Relaxed crystal structures

Tb5Zn4Tl (P4/mmm), relaxed in r2SCAN:
{"group": "P4/mmm", "cell": {"a": 3.579, "c": 18.305}, "sites": [["Tb", "1a", 0, 0, 0], ["Tb", "2g", 0, 0, 0.1927], ["Tb", "2g", 0, 0, 0.3851], ["Zn", "2h", 0.5, 0.5, 0.0974], ["Zn", "2h", 0.5, 0.5, 0.2881], ["Tl", "1d", 0.5, 0.5, 0.5]]}

Sm5Zn4In (P4/mmm), relaxed in r2SCAN:
{"group": "P4/mmm", "cell": {"a": 3.619, "c": 18.751}, "sites": [["Sm", "1a", 0, 0, 0], ["Sm", "2g", 0, 0, 0.193], ["Sm", "2g", 0, 0, 0.3859], ["Zn", "2h", 0.5, 0.5, 0.0976], ["Zn", "2h", 0.5, 0.5, 0.2889], ["In", "1d", 0.5, 0.5, 0.5]]}

LaZn3Ge (Cmcm), relaxed in r2SCAN:
{"group": "Cmcm", "cell": {"a": 6.079, "b": 10.53, "c": 6.001}, "sites": [["La", "4c", 0, 0.2486, 0.25], ["Zn", "4c", 0, 0.8736, 0.25], ["Zn", "8e", 0.2497, 0, 0], ["Ge", "4c", 0, 0.6373, 0.25]]}

Tb5Zn4In (P4/mmm), relaxed in r2SCAN:
{"group": "P4/mmm", "cell": {"a": 3.572, "c": 18.304}, "sites": [["Tb", "1a", 0, 0, 0], ["Tb", "2g", 0, 0, 0.1933], ["Tb", "2g", 0, 0, 0.3861], ["Zn", "2h", 0.5, 0.5, 0.0978], ["Zn", "2h", 0.5, 0.5, 0.2889], ["In", "1d", 0.5, 0.5, 0.5]]}

Tb5Zn4Tl (R-3m), relaxed in r2SCAN:
{"group": "R-3m", "cell": {"a": 5.098, "c": 31.461}, "sites": [["Tl", "3a", 0, 0, 0], ["Tb", "6c", 0, 0, 0.104], ["Zn", "6c", 0, 0, 0.2005], ["Tb", "6c", 0, 0, 0.2967], ["Zn", "6c", 0, 0, 0.403], ["Tb", "3b", 0, 0, 0.5]]}

LaZn3Ge (I4mm), relaxed in r2SCAN:
{"group": "I4mm", "cell": {"a": 4.232, "c": 10.76}, "sites": [["La", "2a", 0, 0, 0], ["Zn", "4b", 0, 0.5, 0.2509], ["Zn", "2a", 0, 0, 0.3767], ["Ge", "2a", 0, 0, 0.6087]]}
